Relaxed crystal structures

PdHg (P4/mmm), relaxed in r2SCAN+rVV10:
{"group": "P4/mmm", "cell": {"a": 3.03, "c": 3.74}, "sites": [["Pd", "1a", 0, 0, 0], ["Hg", "1d", 0.5, 0.5, 0.5]]}

PdHg2 (P4/mmm), relaxed in r2SCAN+rVV10:
{"group": "P4/mmm", "cell": {"a": 4.685, "c": 2.976}, "sites": [["Pd", "1a", 0, 0, 0], ["Hg", "2e", 0, 0.5, 0.5]]}

Pd3Hg2 (I4/mmm), relaxed in r2SCAN+rVV10:
{"group": "I4/mmm", "cell": {"a": 3.06, "c": 17.811}, "sites": [["Pd", "2a", 0, 0, 0], ["Pd", "4e", 0, 0, 0.202], ["Hg", "4e", 0, 0, 0.3969]]}

Pd5Hg3 (Cmmm), relaxed in r2SCAN+rVV10:
{"group": "Cmmm", "cell": {"a": 8.509, "b": 7.306, "c": 4.26}, "sites": [["Hg", "2a", 0, 0, 0], ["Hg", "4h", 0.2684, 0, 0.5], ["Pd", "2b", 0.5, 0, 0], ["Pd", "4e", 0.25, 0.25, 0], ["Pd", "4j", 0, 0.2378, 0.5]]}

Pd2Hg (I4/mmm), relaxed in r2SCAN+rVV10:
{"group": "I4/mmm", "cell": {"a": 3.11, "c": 10.152}, "sites": [["Hg", "2a", 0, 0, 0], ["Pd", "4e", 0, 0, 0.3316]]}

Pd2Hg (I4/mmm), relaxed in r2SCAN:
{"group": "I4/mmm", "cell": {"a": 3.383, "c": 8.75}, "sites": [["Hg", "2a", 0, 0, 0], ["Pd", "4e", 0, 0, 0.3333]]}

Pd2Hg (Immm), relaxed in r2SCAN+rVV10:
{"group": "Immm", "cell": {"a": 2.981, "b": 3.84, "c": 8.545}, "sites": [["Hg", "2a", 0, 0, 0], ["Pd", "4i", 0, 0, 0.3328]]}

Pd3Hg (I4/mmm), relaxed in r2SCAN+rVV10:
{"group": "I4/mmm", "cell": {"a": 3.993, "c": 7.955}, "sites": [["Hg", "2a", 0, 0, 0], ["Pd", "2b", 0, 0, 0.5], ["Pd", "4d", 0, 0.5, 0.25]]}

Pd2Hg (Pnma), relaxed in r2SCAN+rVV10:
{"group": "Pnma", "cell": {"a": 5.611, "b": 4.18, "c": 8.357}, "sites": [["Hg", "4c", 0.152, 0.25, 0.0921], ["Pd", "4c", 0.6447, 0.25, 0.0788], ["Pd", "4c", 0.0915, 0.25, 0.7536]]}

Pd2Hg (Cmmm), relaxed in r2SCAN+rVV10:
{"group": "Cmmm", "cell": {"a": 12.565, "b": 4.164, "c": 3.743}, "sites": [["Hg", "4g", 0.3398, 0, 0], ["Pd", "4h", 0.1672, 0, 0.5], ["Pd", "2c", 0.5, 0, 0.5], ["Pd", "2a", 0, 0, 0]]}

Pd2Hg (I41/amd), relaxed in r2SCAN+rVV10:
{"group": "I4_1/amd", "origin": 1, "cell": {"a": 3.966, "c": 24.868}, "sites": [["Hg", "8e", 0, 0, 0.0798], ["Pd", "8e", 0, 0, 0.2501], ["Pd", "8e", 0, 0, 0.4163]]}
